Relaxed structures: amorphous Zr59Si41 oxide

A learned potential made each cell by melting and quenching, and DFT then relaxed it at 0 K.

A cell of the glass, with its volume free (O68Si14Zr20), relaxed in r2SCAN+rVV10:
102
Lattice="11.1733 0 0 0 11.1733 0 0 0 11.1733" pbc="T T T"
O 7.863 0.316 0.151
Zr 5.898 11.104 0.202
Zr 2.011 0.802 0.538
Zr 5.446 3.312 0.48
O 3.515 3.463 0.607
O 0.813 2.495 0.879
Si 10.383 2.567 0.889
O 0.975 5.085 0.925
Zr 10.426 5.953 0.914
Si 4.67 8.013 0.911
O 3.095 8.426 0.927
O 11.165 7.861 1.097
O 5.604 9.336 1.148
Zr 9.58 10.832 1.08
O 9.686 3.943 1.426
O 0.621 10.617 1.387
O 5.61 1.447 1.635
O 8.496 6.676 1.707
O 6.829 4.104 1.834
O 9.698 1.56 2.002
O 4.896 6.771 2.022
Zr 1.382 8.799 1.996
O 2.835 0.794 2.425
O 8.95 9.58 2.401
Zr 6.776 6.036 2.46
Zr 8.569 3.207 3.09
O 10.539 6.081 3.142
Si 5.795 1.408 3.26
Zr 9.232 7.851 3.285
O 1.995 6.616 3.485
O 7.317 1.836 3.607
O 0.067 8.566 3.644
O 7.11 7.85 3.669
O 4.082 8.598 3.71
O 5.602 11.063 3.753
Si 2.188 0.648 3.864
O 4.824 2.529 3.92
O 1.074 4.128 3.945
Si 0.702 5.725 3.968
O 0.873 1.543 4.068
O 8.045 5.071 4.086
O 1.686 10.275 4.064
O 5.663 5.497 4.212
Zr 3.934 6.668 4.185
O 9.89 3.019 4.505
Zr 5.764 9.249 4.48
Si 0.288 2.894 4.708
Si 0.457 9.56 4.885
O 3.142 0.912 5.17
O 10.275 10.434 5.218
Si 6.931 5.201 5.281
O 9.407 7.977 5.402
O 3.472 5.026 5.528
O 0.422 5.91 5.579
Zr 4.665 3.233 5.76
O 4.964 7.555 5.815
O 7.651 10.033 5.779
Si 9.164 9.502 6.009
O 6.507 3.879 6.084
O 0.923 8.825 6.216
O 0.672 2.994 6.283
O 7.153 6.383 6.343
O 4.812 10.127 6.268
Si 4.015 0.356 6.405
O 5.276 1.346 6.7
Zr 1.859 4.661 6.778
Zr 10.875 7.282 7.036
O 3.149 3.02 7.115
Si 5.964 7.249 7.076
O 9.685 9.188 7.531
Zr 6.553 10.603 7.548
O 1.747 6.52 7.555
O 3.008 0.26 7.701
O 6.561 8.594 7.71
O 9.591 5.98 7.794
O 0.086 0.628 8.078
Zr 1.543 1.949 8.115
O 7.994 0.59 8.217
O 5.229 6.355 8.227
O 1.266 3.966 8.648
O 3.131 8.377 8.927
O 8.303 3.82 8.967
Si 2.008 7.218 9.019
O 0.516 7.989 8.987
Zr 11.025 10.038 8.96
Si 8.79 5.374 9.081
O 5.528 10.558 9.342
Zr 3.442 10.248 9.359
O 7.507 6.33 9.486
Zr 8.111 1.936 9.626
Si 5.896 6.246 9.722
O 2.181 2.003 9.982
O 2.392 6.058 10.047
O 1.583 10.544 10.065
O 6.197 2.019 10.312
O 9.865 5.522 10.28
O 5.562 4.853 10.433
O 9.892 10.062 10.467
O 9.883 2.024 10.628
Zr 1.972 4.142 10.708
O 5.302 7.415 10.693
O 3.83 0.086 11.115

A cell of the glass, with its volume free (O68Si14Zr20), relaxed in r2SCAN+rVV10:
102
Lattice="11.1661 0 0 0 11.1661 0 0 0 11.1661" pbc="T T T"
O 9.043 2.688 0.007
O 1.934 10.205 0.134
O 5.978 2.858 0.151
O 1.387 1.773 0.394
O 10.547 10.198 0.418
Zr 7.383 1.236 0.472
O 8.564 8.267 0.528
Si 9.691 3.982 0.833
Zr 3.817 10.544 0.828
O 6.684 5.516 1.045
O 0.091 3.869 1.094
Si 9.168 9.617 1.222
Si 0.819 9.864 1.24
O 5.594 0.402 1.257
O 2.688 3.918 1.32
Si 1.391 3.013 1.443
O 8.11 10.791 1.456
O 0.843 8.314 1.714
O 3.971 6.922 1.968
O 9.025 4.327 2.248
O 7.23 2.084 2.324
O 3.362 0.966 2.458
Zr 6.963 4.195 2.492
O 3.339 9.488 2.478
O 0.967 10.913 2.518
Zr 3.765 5.027 2.57
O 9.81 9.295 2.683
Zr 5.382 1.424 2.947
O 5.077 3.478 2.935
O 1.239 2.346 2.984
Si 3.588 8.032 3.071
Si 1.936 0.811 3.255
Zr 0.247 7.564 3.479
O 7.313 5.912 3.729
O 0.062 5.466 3.756
O 2.433 4.735 3.938
O 2.4 7.397 4.02
O 9.484 7.294 4.086
O 4.91 8.347 4.082
O 5.496 11.138 4.304
O 7.706 3.541 4.425
Zr 9.3 5.24 4.354
O 4.668 5.797 4.371
Zr 9.13 9.491 4.591
O 2.129 0.708 4.852
O 10.204 3.249 4.901
Zr 0.973 3.724 4.902
O 0.282 8.985 4.926
O 7.074 9.058 4.882
Si 5.55 9.665 4.889
O 9.357 0.25 5.034
Zr 6.245 6.795 5.14
Zr 3.078 5.987 5.699
O 5.669 2.714 5.873
Si 7.121 3.483 5.907
O 3.208 3.882 6.128
Zr 9.886 1.664 6.307
O 6.9 5.048 6.305
O 1.062 5.277 6.305
O 9.607 5.637 6.285
O 4.707 9.558 6.285
O 9.528 8.7 6.386
O 0.718 2.37 6.484
O 2.506 7.804 6.675
Si 4.385 3.078 6.846
O 4.709 6.382 6.829
Zr 1.968 0.877 6.926
O 8.205 2.847 6.956
O 6.942 7.517 6.997
Zr 0.421 8.931 6.954
Si 10.911 5.679 7.24
Si 3.523 8.95 7.232
O 11.161 11.123 7.164
O 2.33 10.066 7.418
O 3.796 1.681 7.461
O 7.986 10.663 7.603
O 0.066 7.148 7.788
Zr 8.432 8.533 7.981
O 5.052 3.896 8.114
Zr 6.294 5.851 8.136
O 10.618 4.561 8.384
O 9.814 1.761 8.504
O 4.205 8.659 8.66
O 10.301 9.35 8.779
O 8.278 6.822 9.021
Si 7.33 10.965 9.02
O 1.35 0.981 9.098
Zr 9.067 3.606 9.089
O 7.287 4.426 9.225
Zr 10.573 0.046 9.299
O 6.709 9.425 9.317
O 6.329 0.979 9.459
Zr 4.932 2.544 9.741
O 2.96 3.099 9.802
Si 5.36 8.547 9.776
O 5.872 7.009 9.889
O 8.542 0.065 10.101
Si 2.298 1.69 10.208
O 3.705 0.864 10.453
O 9.386 5.14 10.897
Zr 7.852 6.537 10.973
O 4.881 9.129 11.163

A cell of the glass, with its volume free (O68Si14Zr20), relaxed in r2SCAN+rVV10:
102
Lattice="10.9773 0 0 0 10.9773 0 0 0 10.9773" pbc="T T T"
O 2.306 4.253 0.044
O 8.48 6.244 0.171
O 3.886 8.795 0.299
Si 3.808 1.353 0.359
Zr 6.479 5.938 0.6
O 0.529 0.255 0.913
Zr 9.761 4.951 0.894
Zr 2.152 9.912 0.868
O 4.747 0.32 1.121
O 6.691 7.799 1.265
O 9.618 8.616 1.289
O 2.864 2.082 1.462
Si 2.15 3.546 1.464
O 1.425 7.904 1.51
Zr 5.931 9.669 1.486
O 7.76 4.368 1.601
O 0.511 3.242 1.733
Zr 9.637 10.597 1.67
O 5.391 4.676 2.34
O 7.621 10.637 2.333
O 9.492 1.578 2.513
O 10.315 5.861 2.564
O 2.755 4.357 2.728
Si 6.835 4.023 2.878
O 3.883 6.741 2.912
O 2.433 10.041 2.866
Si 10.802 2.401 3.025
Zr 10.759 7.653 2.973
Si 4.056 5.197 3.223
O 5.122 9.298 3.222
O 6.712 2.495 3.301
O 10.28 9.952 3.588
O 0.969 1.545 3.683
Zr 3.462 8.453 3.871
Zr 7.743 0.956 3.95
O 10.212 3.568 3.956
O 7.291 4.955 4.101
O 1.422 7.443 4.378
Zr 2.421 0.564 4.631
O 9.69 7.801 4.698
O 4.379 4.984 4.813
O 3.884 1.765 4.965
Si 9.648 9.369 5.003
O 8.074 9.864 5.104
O 9.209 1.319 5.211
O 3.159 9.791 5.406
Si 10.229 4.111 5.452
O 10.873 5.559 5.479
O 6.455 0.69 5.627
Si 7.247 4.768 5.704
Si 1.078 6.604 5.77
O 4.083 7.448 5.812
O 8.756 4.283 6.103
Si 3.891 5.847 6.14
O 2.291 5.6 6.175
O 6.285 3.598 6.256
O 10.428 9.918 6.33
O 1.397 0.897 6.401
O 6.83 6.146 6.418
Si 7.164 10.387 6.396
Zr 4.997 2.086 6.615
O 10.817 3.109 6.599
Zr 10.263 1.056 6.86
O 6.14 9.321 6.949
O 0.776 7.569 7.014
Zr 4.12 9.174 7.185
O 4.27 0.291 7.491
O 8.189 10.947 7.529
O 4.365 5.344 7.623
O 3.413 2.76 7.76
O 2.338 9.713 8.097
Zr 2.417 0.842 8.219
Zr 0.344 9.081 8.202
Zr 6.396 5.817 8.337
Zr 9.886 4.046 8.422
O 6.242 1.956 8.503
O 0.73 4.924 8.479
O 8.312 5.117 8.541
O 9.422 1.969 8.581
O 0.274 0.196 8.686
O 4.405 7.919 8.755
Zr 2.447 4.253 8.98
O 9.538 8.602 9.019
O 1.411 2.438 9.248
Zr 7.714 0.59 9.476
O 6.819 7.169 9.661
Si 6.02 2.769 9.912
O 6.176 4.374 9.888
O 2.408 6.823 10.071
Si 3.907 7.516 10.232
Zr 10.879 1.543 10.277
O 0.952 8.859 10.3
O 2.823 0.415 10.4
O 4.49 2.499 10.43
O 10.081 3.471 10.455
Zr 8.359 8.215 10.505
O 7.073 9.904 10.481
O 9.271 0.329 10.742
O 7.087 1.98 10.821
O 0.011 6.239 10.893
O 4.668 6.255 10.864
Si 1.129 7.349 10.94

A cell of the glass, with its volume free (O68Si14Zr20), relaxed in r2SCAN+rVV10:
102
Lattice="11.0999 0 0 0 11.0999 0 0 0 11.0999" pbc="T T T"
O 3.058 4.262 0.232
Si 9.225 1.544 0.364
O 10.302 6.932 0.373
Si 4.605 0.444 0.486
O 3.997 1.946 0.58
O 7.982 2.379 0.824
O 8.648 8.875 0.883
Si 10.715 5.475 1
Zr 7.134 10.158 1.009
Si 1.239 9.787 1.201
Zr 7.584 4.295 1.271
Si 9.826 8.037 1.439
O 10.389 1.411 1.467
O 4.65 7.331 1.64
O 2.574 8.945 1.588
O 1.539 0.134 1.895
O 9.507 4.836 1.872
O 0.019 8.984 1.926
O 4.561 10.678 1.857
O 0.877 5.718 1.952
Zr 2.657 6.591 2.004
O 1.514 2.684 2.247
O 6.991 6.074 2.178
Zr 3.445 3.166 2.338
Si 0.587 1.408 2.408
Si 5.919 7.187 2.663
O 6.576 8.704 2.741
O 7.556 0.038 2.837
O 3.72 5.112 2.807
O 9.67 7.365 2.897
O 5.179 2.319 3.053
O 7.63 3.588 3.2
Zr 3.172 10.32 3.489
Zr 6.899 1.78 3.833
O 0.074 1.064 3.875
O 2.158 7.088 3.921
Zr 8.988 5.553 4.02
O 5.298 6.788 4.139
Zr 0.201 8.151 4.12
O 1.455 9.67 4.108
O 2.951 1.065 4.205
Zr 7.608 9.462 4.341
O 9.651 9.892 4.404
O 2.934 3.578 4.495
O 9.932 3.945 4.724
O 7.903 7.416 4.708
Si 10.2 0.298 4.899
O 10.615 6.398 4.947
Zr 3.418 5.615 4.979
O 4.212 9.617 4.974
O 6.376 11.03 5.118
O 8.946 1.287 5.195
Si 2.988 2.209 5.345
O 6.875 2.634 5.841
O 5.165 4.667 5.817
O 7.855 5.136 5.779
Zr 6.424 6.611 5.878
Si 5.372 10.062 6.012
O 6.438 8.805 6.118
O 4.385 2.143 6.161
Zr 8.939 3.232 6.209
O 0.262 8.343 6.249
O 0.01 11.034 6.183
O 1.966 5.346 6.254
O 1.872 2.057 6.504
Si 5.518 3.238 6.521
O 4.245 6.891 6.596
Zr 0.358 6.248 6.842
Si 0.437 9.742 7.063
O 4.796 10.631 7.396
O 10.5 2.455 7.464
O 10.007 5.074 7.528
O 1.94 9.856 7.617
Si 0.987 2.309 7.822
O 6.177 6.315 8.104
O 5.61 3.45 8.152
Si 4.512 6.637 8.178
O 8.239 3.402 8.255
O 10.408 9.763 8.264
Zr 3.233 11.075 8.528
O 1.207 3.672 8.708
O 1.005 6.708 8.68
O 1.105 0.962 8.773
O 3.557 1.862 8.933
O 3.79 5.319 8.903
Zr 7.031 4.684 9.095
O 4.22 7.921 9.1
Zr 10.088 3.902 9.171
Zr 10.64 11.037 9.685
Zr 1.917 5.516 9.894
Zr 4.255 3.332 10.023
O 10.035 2.024 10.112
O 8.562 4.811 10.416
O 3.719 10.577 10.498
O 6.028 4.153 10.795
O 0.134 4.669 10.789
O 0.821 10.003 10.774
O 8.894 0.03 10.943
Zr 4.155 8.515 11.018
O 6.119 0.518 11.075
O 2.588 6.991 11.068
O 6.035 8.852 11.079

A cell of the glass, with its volume free (O66Si13Zr20), relaxed in r2SCAN+rVV10:
99
Lattice="10.8356 0 0 0 10.8356 0 0 0 10.8356" pbc="T T T"
O 1.191 9.829 -0.001
Si 1.564 3.133 0.094
Zr 2.708 0.441 0.154
Si 9.446 8.392 0.222
O 7.941 7.785 0.313
O 0.982 1.642 0.392
O 5.527 7.2 0.366
O 0.625 4.373 0.497
O 3.095 3.007 0.749
Si 4.873 8.643 0.791
O 5.874 9.851 1.187
O 8.468 1.06 1.294
O 5.676 4.41 1.299
Zr 6.921 5.953 1.436
O 5.303 1.975 1.798
O 8.914 5.089 1.757
O 9.907 8.748 1.754
Zr 1.099 9.505 1.945
O 2.64 10.691 2.041
O 3.968 8.188 2.076
O 1.49 7.424 2.24
O 3.385 5.481 2.285
Zr 6.472 0.418 2.437
O 10.085 2.806 2.547
Si 9.449 1.35 2.56
Si 3.037 6.989 2.566
O 10.535 0.163 2.686
Zr 4.035 3.62 2.692
Si 9.663 4.311 2.993
O 6.634 6.82 3.196
O 0.128 5.081 3.521
O 7.361 9.337 3.464
O 8.397 0.944 3.795
Zr 9.354 9.592 3.795
O 5.263 0.365 3.899
O 2.555 3.066 3.966
O 5.246 3.978 4.209
O 8.574 4.068 4.174
Zr 0.589 6.859 4.206
O 2.899 7.185 4.227
Si 6.662 8.048 4.248
O 0.765 9.215 4.186
O 9.605 7.627 4.296
O 5.158 8.534 4.609
O 1.244 0.911 4.745
O 3.088 9.777 5.126
Si 2.019 2.257 5.24
Si 3.711 8.234 5.198
Si 1.488 10.23 5.275
O 6.382 2.141 5.634
Si 5.788 3.69 5.701
O 7.363 7.776 5.652
O 9.236 10.06 5.738
Zr 4.899 0.37 5.825
Si 8.591 4.31 5.787
O 3.291 1.664 6.109
O 9.512 5.559 6.122
O 0.824 6.943 6.14
Zr 8.139 0.906 6.187
O 7.05 4.576 6.21
O 1.235 2.974 6.481
Zr 9.176 7.562 6.475
O 6.635 10.509 6.529
O 9.129 2.915 6.55
O 3.674 7.628 6.645
O 4.579 4.212 6.725
O 1.079 10.106 6.78
O 4.326 10.111 7.6
O 5.202 1.606 7.674
O 10.428 8.286 7.969
Zr 10.754 3.055 8.052
Si 4.244 5.047 8.112
Zr 1.038 6.703 8.103
O 8.258 6.881 8.078
O 8.024 0.709 8.234
Zr 3.288 2.021 8.218
O 2.717 5.561 8.153
O 5.15 6.353 8.51
Zr 4.048 8.389 8.482
O 10.51 1.064 8.566
O 10.694 5.063 8.641
Zr 6.059 0.156 8.728
Zr 0.568 9.929 8.734
O 2.039 8.299 8.828
O 2.247 0.471 8.889
O 6.11 8.929 9.033
O 4.454 3.816 9.191
O 1.732 3.11 9.254
Zr 6.923 7.073 9.379
O 9.45 3.094 9.787
Zr 8.975 1.138 10.023
O 4.382 1.214 9.992
O 9.505 9.796 10.142
O 6.89 1.59 10.192
O 7.61 5.314 10.349
Zr 9.747 5.115 10.496
O 10.334 7.117 10.48
O 3.883 9.27 10.499
Zr 5.438 2.861 10.764
